Relaxed structures from a DFT study of a regular Al-O bond near the interface of Al2O3 on Ga-terminated GaAs(001)

They can include metastable forms and reference structures, such as a clean host or a free molecule. Learned potentials proposed many of the starting structures, and made any amorphous part.

A reaction's end (Al56As48FGa56H3O95), relaxed in r2SCAN:
259
Lattice="11.3358 0 0 0 11.3358 0 -0.0466 0.1965 31.2178" pbc="T T T"
Ga 8.667 8.696 0.169
Ga 2.575 8.819 0.239
Ga 8.163 2.745 0.269
O 1.731 4.086 0.261
Ga 5.794 5.505 0.326
Ga 0.133 11.254 0.317
Ga 5.269 0.471 0.501
Ga 2.865 2.904 0.992
As 9.818 4.291 1.386
As 1.263 7.151 1.477
As 7.066 7.264 1.489
As 4.104 10.053 1.709
As 9.898 10.059 1.742
As 1.339 1.331 1.917
As 6.968 1.459 1.882
As 4.372 4.444 1.958
Ga 8.463 5.739 2.919
Ga 11.224 2.965 2.993
Ga 2.698 5.844 3.041
Ga 5.613 8.604 3.006
Ga 11.3 8.534 3.054
Ga 8.453 0.042 3.201
Ga 5.705 2.968 3.334
Ga 2.787 11.346 3.3
As 1.333 4.348 4.449
As 9.854 7.124 4.445
As 9.851 1.561 4.508
As 4.167 7.226 4.465
As 7.003 9.956 4.532
As 4.207 1.508 4.613
As 7.14 4.433 4.571
As 1.326 9.922 4.587
Ga 11.264 0.099 5.914
Ga 2.743 2.948 5.937
Ga 11.275 5.75 5.903
Ga 5.597 5.803 5.896
Ga 8.449 8.534 5.91
Ga 5.63 0.076 5.983
Ga 8.481 2.95 5.976
Ga 2.79 8.576 5.979
As 4.196 4.367 7.321
As 9.855 9.997 7.316
As 1.344 1.501 7.35
As 7.047 1.521 7.363
As 9.891 4.351 7.374
As 1.356 7.155 7.355
As 7.014 7.17 7.359
As 4.197 10.005 7.38
Ga 2.771 0.088 8.777
Ga 8.465 0.081 8.752
Ga 5.6 2.939 8.756
Ga 11.277 2.917 8.781
Ga 8.435 5.742 8.769
Ga 2.793 5.765 8.764
Ga 5.62 8.598 8.788
Ga 11.282 8.603 8.76
As 4.199 1.506 10.172
As 9.859 1.49 10.194
As 1.378 4.337 10.151
As 7.02 4.333 10.202
As 4.191 7.193 10.198
As 9.846 7.181 10.159
As 1.364 10.007 10.212
As 7.053 10.021 10.173
Ga 11.298 5.771 11.535
Ga 5.639 0.095 11.583
Ga 11.289 0.105 11.629
Ga 2.765 2.917 11.566
Ga 8.409 2.869 11.619
Ga 5.62 5.791 11.61
Ga 8.441 8.588 11.597
Ga 2.788 8.598 11.659
As 4.167 4.344 12.947
As 9.892 4.327 12.914
As 1.38 1.54 13.036
As 1.339 7.136 13.022
As 6.997 7.241 13.047
As 4.261 10.042 13.03
As 9.881 9.977 13.01
As 6.993 1.466 13.091
Ga 8.506 5.766 14.271
Ga 2.891 0.175 14.419
Ga 5.514 2.968 14.417
Ga 11.265 2.984 14.417
Ga 2.785 5.708 14.415
Ga -0.007 8.619 14.453
Ga 8.417 11.284 14.456
Ga 5.559 8.615 14.582
As 7.022 4.438 15.631
As 9.864 1.453 15.736
As 9.888 7.103 15.78
As 1.589 9.988 15.765
As 1.38 4.304 15.929
As 4.002 7.193 15.869
As 4.121 1.648 15.979
As 7.096 9.936 16.073
Ga 8.196 2.774 16.874
Ga 0.214 0.202 16.957
Ga 5.612 5.843 17.047
Ga 5.784 0.352 17.203
Ga 0.233 6.001 17.259
Ga 8.235 7.974 17.363
Ga 2.38 2.719 17.588
Ga 2.652 8.586 17.649
O 6.935 1.727 17.898
O 6.595 7.253 17.922
O 0.916 7.692 17.906
H 5.007 4.781 18.045
F 8.672 5.744 18.147
O 1.272 1.257 18.178
O 11.155 10.438 18.423
O 8.865 3.283 18.481
H 9.57 5.603 18.468
O 4.266 8.388 18.663
O 4.766 11.195 18.681
Al 11.126 8.733 18.819
O 11.116 5.114 18.885
O 9.439 8.084 18.882
O 2.786 3.898 18.991
O 2.28 9.996 19.22
Al 7.563 2.356 19.53
Al 5.8 7.633 19.537
Al 1.099 11.314 19.548
Al 10.016 3.76 19.762
Al 3.967 9.749 19.797
O 6.413 3.773 20.031
Al 5.205 0.771 20.082
Al 4.38 4.053 20.055
Al 1.367 4.753 20.128
O 4.906 6.056 20.217
O 6.918 0.714 20.325
O 0.331 3.156 20.348
O 1.856 6.587 20.27
O 7.325 6.914 20.389
O 6.053 9.291 20.465
O 9.031 2.369 20.586
Al 8.865 7.691 20.578
O 0 8.619 20.598
O 4.356 2.229 20.662
O 9.049 4.932 20.835
Al 7.231 5.194 20.783
O 10.873 11.296 20.782
O 1.85 0.893 20.999
Al 3.447 6.69 21.031
O 8.727 9.354 21.141
O 3.796 8.444 21.174
Al 7.321 10.478 21.229
O 4.268 11.018 21.175
O 3.069 4.647 21.262
Al 9.727 1.106 21.442
Al 0.557 7.077 21.41
O 0.299 5.281 21.642
Al 10.398 9.8 21.597
Al 0.894 2.202 21.687
Al 3.393 1.188 21.81
O 9.896 7.136 22.038
Al 5.011 9.261 22.245
O 8.56 0.193 22.27
Al 9.982 5.265 22.391
O 6.758 5.194 22.505
O 10.792 1.823 22.674
O 2.163 2.747 22.82
O 3.535 6.537 22.907
O 6.451 10.315 22.863
Al 2.977 4.488 23.026
O 1.048 7.675 23.02
O 6.031 7.86 23.032
O 6.674 2.099 23.26
O 9.029 3.859 23.32
Al 5.39 6.173 23.313
O 10.75 9.69 23.332
O 3.983 0.85 23.454
Al 7.234 3.786 23.494
O 4.629 4.362 23.607
O 3.72 9.399 23.608
Al 7.648 0.343 23.781
Al 10.648 7.624 23.834
Al 2.646 7.911 23.791
Al 9.843 2.467 24.032
O 10.635 5.827 24.024
Al 7.125 8.859 24.089
O 1.495 0.693 24.291
Al 5.33 1.62 24.273
Al 0.376 10.676 24.48
Al 3.077 10.892 24.461
Al 1.541 2.577 24.621
O 2.031 4.446 24.561
O 8.227 10.189 24.599
O 8.774 7.81 24.679
O 8.756 1.399 24.854
O 11.163 3.094 24.982
O 1.755 9.692 25.022
O 6.814 4.203 25.146
O 5.291 6.276 25.069
O 6.411 0.504 25.221
Al 5 4.449 25.399
Al 10.872 4.816 25.405
O 4.671 2.645 25.517
O 2.327 7.184 25.471
Al 9.474 9.383 25.514
O 11.015 8.167 25.58
O 6.097 8.95 25.621
O 10.601 10.78 25.831
O 3.981 11.39 25.943
Al 2.248 5.463 26.022
Al 1.333 8.462 26.236
O 9.388 5.129 26.333
Al 5.842 7.327 26.334
Al 7.787 1.152 26.432
O 2.03 2.309 26.384
Al 5.643 10.52 26.378
Al 8.958 7.094 26.506
Al 3.703 1.726 26.61
O 3.757 4.861 26.649
Al 7.598 4.567 26.703
O 0.627 5.243 26.744
O 7.332 6.5 26.807
O 7.923 2.785 27.048
O 8.866 8.904 27.104
O 4.608 7.227 27.584
Al 10.539 11.09 27.56
O 6.68 11.489 27.62
O 9.075 0.686 27.811
Al 0.865 2.3 27.781
O 6.055 4.524 27.8
O 2.088 9.012 27.76
O 4.828 9.834 27.856
O 0.704 0.554 28.023
O 10.677 3.163 27.997
O 9.941 6.912 28.001
Al 10.402 5.173 28.108
O 4.353 1.676 28.224
Al 4.514 5.532 28.264
Al 9.016 2.656 28.438
Al 3.745 8.531 28.396
O 11.007 9.697 28.511
O 8.638 4.514 28.762
Al 9.655 8.545 28.77
Al 4.833 11.31 28.781
Al 1.425 10.35 28.921
O 1.861 2.835 29.13
O 3.046 5.37 29.131
Al 7.695 11.454 29.227
Al 6.958 4.859 29.292
O 3.024 11.289 29.298
Al 3.139 1.717 29.542
O 0.107 5.347 29.587
O 5.694 6.04 29.73
O 8.426 9.84 29.718
Al 1.718 4.573 29.803
O 8.286 1.847 29.885
O 3.517 8.473 30.075
O 6.012 11.447 30.094
H 10.778 0.955 30.397
O 9.787 7.724 30.475
O 1.173 10.138 30.706
O 6.9 4.22 30.926
O 3.945 1.972 31.064
Ga 10.862 6.259 31.144

A reaction's end (Al56As48FGa56H3O95), relaxed in r2SCAN:
259
Lattice="11.3358 0 0 0 11.3358 0 -0.0466 0.1965 31.2178" pbc="T T T"
Ga 8.677 8.694 0.173
Ga 8.177 2.744 0.273
O 1.721 4.067 0.275
Ga 5.81 5.502 0.326
Ga 2.587 8.824 0.252
Ga 0.144 11.26 0.316
Ga 5.286 0.476 0.51
Ga 2.876 2.902 0.999
As 9.826 4.298 1.387
As 1.271 7.157 1.477
As 7.072 7.271 1.483
As 4.114 10.064 1.714
As 9.904 10.07 1.737
As 1.347 1.333 1.92
As 6.978 1.472 1.888
As 4.378 4.454 1.952
Ga 8.473 5.754 2.914
Ga 11.238 2.979 2.985
Ga 2.709 5.858 3.036
Ga 5.626 8.618 3.001
Ga 11.311 8.55 3.046
Ga 8.467 0.057 3.198
Ga 2.799 0.022 3.302
Ga 5.714 2.987 3.33
As 1.342 4.367 4.44
As 9.863 7.145 4.433
As 9.861 1.583 4.499
As 4.178 7.245 4.454
As 7.014 9.975 4.523
As 4.215 1.53 4.604
As 7.148 4.455 4.563
As 1.333 9.938 4.581
Ga 11.275 0.124 5.901
Ga 2.754 2.973 5.926
Ga 5.609 5.831 5.885
Ga 11.285 5.776 5.888
Ga 8.464 8.56 5.896
Ga 5.643 0.103 5.968
Ga 8.492 2.977 5.962
Ga 2.803 8.597 5.966
As 1.353 1.531 7.333
As 7.055 1.554 7.345
As 4.205 4.398 7.303
As 1.365 7.182 7.337
As 7.027 7.204 7.341
As 9.866 10.028 7.3
As 9.897 4.385 7.356
As 4.207 10.036 7.359
Ga 8.476 0.119 8.73
Ga 5.613 2.978 8.735
Ga 2.801 5.796 8.744
Ga 11.299 8.64 8.738
Ga 2.783 0.12 8.753
Ga 11.286 2.953 8.756
Ga 8.446 5.782 8.752
Ga 5.639 8.642 8.764
As 4.206 1.547 10.14
As 1.381 4.373 10.128
As 9.862 7.226 10.134
As 9.866 1.534 10.166
As 7.028 4.377 10.181
As 4.205 7.237 10.159
As 1.376 10.046 10.19
As 7.065 10.067 10.153
Ga 2.763 2.945 11.534
Ga 11.306 5.812 11.51
Ga 5.654 0.158 11.554
Ga 11.298 0.154 11.597
Ga 8.424 2.92 11.592
Ga 5.625 5.845 11.576
Ga 2.814 8.639 11.622
Ga 8.469 8.644 11.569
As 4.154 4.394 12.894
As 9.906 4.371 12.893
As 1.376 1.581 13.017
As 1.361 7.183 12.98
As 7.024 7.287 12.996
As 4.27 10.102 12.987
As 9.891 10.052 12.986
As 7 1.538 13.061
Ga 8.524 5.819 14.245
Ga 2.901 0.226 14.389
Ga 5.508 3.05 14.368
Ga 11.282 3.041 14.411
Ga 2.732 5.691 14.378
Ga 0.03 8.684 14.39
Ga 8.42 11.365 14.437
Ga 5.656 8.741 14.5
As 7.012 4.508 15.6
As 9.863 1.542 15.732
As 4.142 7.163 15.678
As 9.919 7.198 15.686
As 1.608 10.026 15.748
As 4.118 1.726 15.916
As 1.336 4.374 15.972
As 7.147 10 16.038
Ga 0.185 0.231 16.92
Ga 8.158 2.85 16.876
Ga 5.757 0.388 17.118
Ga 5.711 5.965 17.063
Ga 0.055 6.063 17.29
Ga 2.749 8.319 17.282
Ga 8.352 7.954 17.381
Ga 2.364 2.711 17.556
O 6.92 1.736 17.855
F 8.468 6.038 17.896
O 6.497 7.563 17.874
O 1.018 7.676 17.888
H 5.016 5.068 18.14
O 1.264 1.266 18.155
O 11.013 10.564 18.383
O 8.62 3.517 18.488
O 4.654 11.197 18.483
O 3.999 8.428 18.734
O 9.64 8.19 18.787
O 11.139 5.091 18.875
Al 0.071 8.886 18.853
O 2.767 3.754 19.103
H 8.032 6.429 19.154
Al 5.687 7.877 19.436
Al 7.447 2.332 19.502
O 1.746 9.878 19.522
Al 0.891 11.45 19.574
Al 9.875 3.827 19.704
Al 5.133 0.426 20.003
Al 1.204 4.702 19.986
Al 3.353 9.477 20.012
Al 4.352 3.619 20.112
O 6.242 3.72 20.066
O 7.731 6.821 20.071
O 6.836 0.596 20.294
O 0.224 3.112 20.286
O 8.996 2.247 20.393
O 1.969 6.39 20.357
O 5.291 6.365 20.377
Al 9.218 7.747 20.506
O 4.346 1.925 20.643
O 6.083 9.238 20.551
O 11.203 8.445 20.651
Al 7.004 5.271 20.771
O 10.817 11.261 20.809
O 8.933 4.809 20.903
O 1.76 0.943 21.001
Al 3.623 6.477 21.073
O 4.059 10.789 21.106
O 8.753 9.312 21.177
O 3.564 4.604 21.341
O 3.683 8.288 21.294
Al 7.346 10.436 21.257
Al 9.685 1.117 21.417
Al 0.636 6.956 21.46
O 0.261 5.193 21.615
Al 0.858 2.292 21.688
Al 10.4 9.787 21.659
Al 3.327 1.023 21.79
O 9.876 7.053 22.117
Al 5.021 9.18 22.238
O 8.538 0.194 22.268
Al 9.915 5.204 22.394
O 6.755 5.22 22.53
O 10.747 1.86 22.64
O 2.167 2.792 22.791
O 6.431 10.289 22.87
O 3.577 6.423 22.988
O 1.077 7.613 23.042
Al 3.123 4.436 23.075
O 6.034 7.822 23.075
O 6.674 2.082 23.277
O 3.996 0.786 23.419
O 8.997 3.831 23.366
Al 5.426 6.136 23.412
O 10.789 9.681 23.363
Al 7.201 3.782 23.515
O 3.729 9.344 23.626
O 4.738 4.289 23.736
Al 7.644 0.322 23.792
Al 2.686 7.834 23.79
Al 10.648 7.535 23.85
Al 9.833 2.45 24.049
O 10.671 5.747 24.028
Al 7.131 8.833 24.108
O 1.517 0.688 24.258
Al 5.323 1.593 24.273
Al 0.402 10.676 24.503
Al 3.096 10.844 24.474
Al 1.565 2.571 24.618
O 2.103 4.404 24.58
O 8.25 10.153 24.572
O 8.793 7.771 24.704
O 8.766 1.36 24.869
O 11.181 3.056 24.983
O 1.767 9.7 25.067
O 6.419 0.47 25.224
O 6.875 4.196 25.189
O 5.33 6.248 25.158
Al 10.897 4.773 25.424
Al 5.075 4.403 25.528
O 2.351 7.159 25.485
Al 9.502 9.361 25.502
O 4.715 2.592 25.569
O 11.037 8.127 25.583
O 6.127 8.931 25.655
O 10.614 10.765 25.84
O 3.995 11.361 25.942
Al 2.278 5.434 26.033
Al 1.352 8.438 26.243
Al 7.795 1.134 26.442
O 2.043 2.272 26.384
O 9.428 5.118 26.356
Al 5.886 7.317 26.398
Al 5.66 10.503 26.394
Al 8.995 7.089 26.524
Al 3.709 1.685 26.629
Al 7.658 4.556 26.74
O 3.763 4.828 26.705
O 0.661 5.205 26.753
O 7.378 6.494 26.871
O 7.942 2.761 27.064
O 8.902 8.901 27.106
O 4.62 7.218 27.616
Al 10.549 11.07 27.569
O 6.699 11.472 27.627
O 9.091 0.671 27.828
Al 0.879 2.284 27.784
O 6.056 4.512 27.784
O 2.096 8.989 27.777
O 4.837 9.823 27.87
O 0.715 0.538 28.029
O 10.692 3.148 28.007
O 9.98 6.906 28.015
Al 10.425 5.162 28.113
O 4.363 1.649 28.242
Al 4.51 5.526 28.294
Al 9.036 2.629 28.448
Al 3.752 8.522 28.415
O 11.023 9.686 28.528
O 8.636 4.501 28.744
Al 9.674 8.535 28.78
Al 4.837 11.289 28.807
Al 1.432 10.335 28.932
O 1.876 2.827 29.131
O 3.055 5.375 29.181
Al 7.708 11.442 29.235
Al 6.961 4.844 29.285
O 3.029 11.274 29.317
Al 3.146 1.704 29.555
O 0.114 5.332 29.598
O 5.706 6.025 29.729
O 8.437 9.828 29.72
Al 1.722 4.559 29.819
O 8.301 1.836 29.898
O 3.539 8.478 30.096
O 6.027 11.437 30.106
H 10.802 0.965 30.392
O 9.797 7.718 30.484
O 1.179 10.133 30.718
O 6.913 4.214 30.922
O 3.957 1.971 31.07
Ga 10.873 6.256 31.15

A reaction's end (Al56As48FGa56H3O95), relaxed in r2SCAN:
259
Lattice="11.3358 0 0 0 11.3358 0 -0.0466 0.1965 31.2178" pbc="T T T"
Ga 8.691 8.689 0.169
Ga 2.611 8.814 0.234
Ga 8.183 2.743 0.279
O 1.76 4.091 0.254
Ga 5.81 5.516 0.334
Ga 0.162 11.248 0.309
Ga 5.294 0.47 0.493
Ga 2.892 2.905 0.979
As 9.841 4.293 1.388
As 1.29 7.154 1.476
As 7.089 7.269 1.493
As 4.128 10.057 1.706
As 9.922 10.06 1.734
As 1.364 1.334 1.906
As 6.986 1.456 1.885
As 4.39 4.445 1.957
Ga 8.488 5.743 2.916
Ga 11.251 2.969 2.983
Ga 2.72 5.846 3.036
Ga 11.325 8.54 3.046
Ga 5.638 8.613 3.002
Ga 8.479 0.043 3.193
Ga 5.728 2.974 3.329
Ga 2.811 11.353 3.291
As 1.354 4.353 4.444
As 9.878 7.132 4.438
As 9.877 1.565 4.494
As 4.192 7.232 4.454
As 7.028 9.963 4.528
As 4.228 1.516 4.605
As 7.164 4.439 4.566
As 1.349 9.93 4.577
Ga 11.288 0.109 5.9
Ga 2.767 2.956 5.928
Ga 5.621 5.814 5.885
Ga 11.298 5.758 5.893
Ga 8.475 8.543 5.901
Ga 5.655 0.089 5.97
Ga 8.51 2.955 5.961
Ga 2.815 8.583 5.962
As 1.366 1.511 7.338
As 7.074 1.534 7.35
As 4.218 4.381 7.307
As 1.381 7.166 7.339
As 7.037 7.182 7.349
As 9.881 10.009 7.304
As 9.917 4.354 7.362
As 4.219 10.017 7.36
Ga 8.492 0.095 8.737
Ga 5.63 2.959 8.735
Ga 8.459 5.747 8.747
Ga 2.814 5.778 8.749
Ga 11.312 8.618 8.741
Ga 2.792 0.096 8.756
Ga 11.308 2.929 8.773
Ga 5.641 8.62 8.769
As 4.224 1.521 10.135
As 1.41 4.351 10.146
As 9.883 7.181 10.125
As 9.883 1.505 10.181
As 7.038 4.357 10.19
As 4.206 7.219 10.175
As 1.389 10.02 10.2
As 7.078 10.035 10.156
Ga 5.662 0.128 11.549
Ga 2.814 2.929 11.545
Ga -0.009 5.787 11.525
Ga 8.469 8.576 11.547
Ga 11.314 0.12 11.614
Ga 8.439 2.896 11.596
Ga 5.633 5.83 11.586
Ga 2.805 8.608 11.651
As 4.203 4.376 12.929
As 9.906 4.361 12.902
As 1.409 1.572 13.006
As 1.363 7.142 13.031
As 7.032 7.255 13.026
As 9.901 9.952 12.956
As 4.291 10.067 12.994
As 7.004 1.512 13.057
Ga 8.509 5.772 14.284
Ga 8.404 11.261 14.341
Ga 2.929 0.211 14.37
Ga 11.304 3.03 14.388
Ga 5.59 3.067 14.417
Ga 2.771 5.663 14.419
Ga -0.022 8.605 14.45
Ga 5.629 8.679 14.532
As 9.884 1.398 15.549
As 1.611 9.998 15.686
As 7.115 4.464 15.754
As 4.166 7.119 15.758
As 9.825 7.124 15.814
As 4.138 1.751 15.881
As 1.309 4.381 15.988
As 7.114 10.034 16.053
Ga 0.183 0.169 16.85
Ga 8.405 2.761 16.884
Ga 5.827 0.529 17.124
Ga 5.735 5.939 17.187
Ga 2.706 8.38 17.255
Ga 0.091 6.098 17.379
Ga 8.3 8.182 17.404
Ga 2.377 2.716 17.528
H 10.668 2.672 17.785
O 0.951 7.755 17.844
O 7.11 1.843 17.929
O 9.931 3.283 17.921
O 6.678 7.396 18.042
O 1.164 1.312 18.097
H 5.043 4.974 18.193
O 10.934 10.569 18.318
O 4.658 0.116 18.43
O 3.843 8.594 18.639
O 9.552 8.175 18.817
F 8.183 4.656 18.946
Al 0.03 8.921 18.875
O 2.812 3.768 19.014
O 11.169 5.345 19.061
Al 0.798 0.172 19.544
Al 9.917 3.992 19.616
O 1.618 9.934 19.559
Al 7.193 2.202 19.679
Al 6.163 7.636 19.783
Al 4.977 0.46 20.038
Al 3.23 9.458 20.005
Al 4.306 3.681 20.135
Al 1.293 4.784 20.106
O 8.876 2.356 20.16
O 0.234 3.209 20.248
O 6.194 3.648 20.166
O 6.695 0.589 20.35
O 1.878 6.558 20.336
O 5.125 6.34 20.378
O 7.665 6.876 20.431
Al 9.183 7.746 20.574
O 6.076 9.24 20.584
O 4.255 1.978 20.703
Al 7.385 5.117 20.695
O 11.123 8.516 20.662
O 10.686 11.366 20.711
O 1.665 0.987 20.976
Al 3.516 6.574 21.03
O 9.159 4.752 21.072
O 3.94 10.811 21.082
O 3.249 4.632 21.233
O 8.724 9.338 21.246
Al 9.582 1.264 21.291
O 3.608 8.348 21.321
Al 7.303 10.439 21.287
Al 0.567 7.016 21.499
Al 10.363 9.899 21.643
Al 0.805 2.367 21.657
Al 3.205 1.087 21.831
O 0.45 5.179 21.795
O 10.003 7.024 22.146
O 8.483 0.303 22.197
Al 4.972 9.204 22.227
O 6.813 5.153 22.45
O 10.651 1.966 22.546
Al 10.073 5.179 22.524
O 2.148 2.759 22.781
O 3.533 6.427 22.931
O 6.396 10.319 22.883
Al 3.015 4.489 23.015
O 6.026 7.834 23.009
O 1.069 7.684 23.07
Al 5.444 6.115 23.241
O 6.689 2.087 23.264
O 10.806 9.801 23.327
O 3.983 0.763 23.401
Al 7.227 3.787 23.509
O 9.022 3.872 23.5
O 4.682 4.295 23.564
O 3.732 9.342 23.655
Al 7.65 0.346 23.777
Al 2.696 7.828 23.776
Al 10.684 7.543 23.894
Al 9.839 2.437 24.059
O 10.735 5.766 24.132
Al 7.112 8.848 24.054
Al 5.317 1.58 24.229
O 1.512 0.71 24.252
O 8.259 10.149 24.509
Al 0.402 10.702 24.521
Al 3.099 10.846 24.48
Al 1.586 2.568 24.623
O 2.111 4.396 24.583
O 8.825 7.771 24.693
O 8.771 1.348 24.871
O 11.196 3.03 24.985
O 5.299 6.248 25.013
O 1.772 9.75 25.111
O 6.423 0.486 25.216
O 6.791 4.17 25.167
Al 4.988 4.419 25.355
O 4.64 2.609 25.464
Al 10.878 4.729 25.49
O 2.347 7.164 25.481
Al 9.492 9.374 25.496
O 11.054 8.189 25.586
O 6.121 8.929 25.606
O 10.591 10.791 25.844
O 4.011 11.372 25.938
Al 2.274 5.436 26.038
Al 1.37 8.459 26.245
Al 5.842 7.293 26.29
Al 7.793 1.144 26.444
O 2.047 2.275 26.394
O 9.394 5.087 26.388
Al 5.664 10.496 26.371
Al 8.956 7.084 26.511
Al 3.721 1.702 26.605
Al 7.589 4.545 26.703
O 3.801 4.841 26.652
O 0.667 5.182 26.78
O 7.332 6.473 26.78
O 7.945 2.773 27.065
O 8.877 8.898 27.093
O 4.635 7.207 27.569
Al 10.548 11.079 27.573
O 6.694 11.471 27.618
O 9.083 0.672 27.835
Al 0.884 2.284 27.788
O 6.095 4.5 27.843
O 2.114 8.98 27.787
O 4.85 9.814 27.85
O 0.718 0.538 28.034
O 10.693 3.138 28.01
O 9.938 6.901 28.006
O 4.383 1.663 28.215
Al 10.391 5.158 28.15
Al 4.556 5.516 28.266
Al 3.779 8.506 28.402
Al 9.034 2.639 28.461
O 11.024 9.681 28.513
O 8.68 4.489 28.834
Al 9.667 8.538 28.767
Al 4.858 11.294 28.772
Al 1.447 10.336 28.918
O 1.888 2.828 29.131
O 3.082 5.364 29.127
Al 7.715 11.441 29.23
Al 6.994 4.853 29.325
O 3.049 11.281 29.291
Al 3.169 1.71 29.533
O 0.132 5.35 29.595
O 5.732 6.049 29.739
O 8.443 9.824 29.717
Al 1.746 4.572 29.793
O 8.299 1.833 29.905
O 3.572 8.46 30.087
O 6.032 11.434 30.091
H 10.805 0.95 30.391
O 9.809 7.716 30.477
O 1.203 10.128 30.704
O 6.91 4.218 30.958
O 3.972 1.97 31.055
Ga 10.889 6.259 31.152
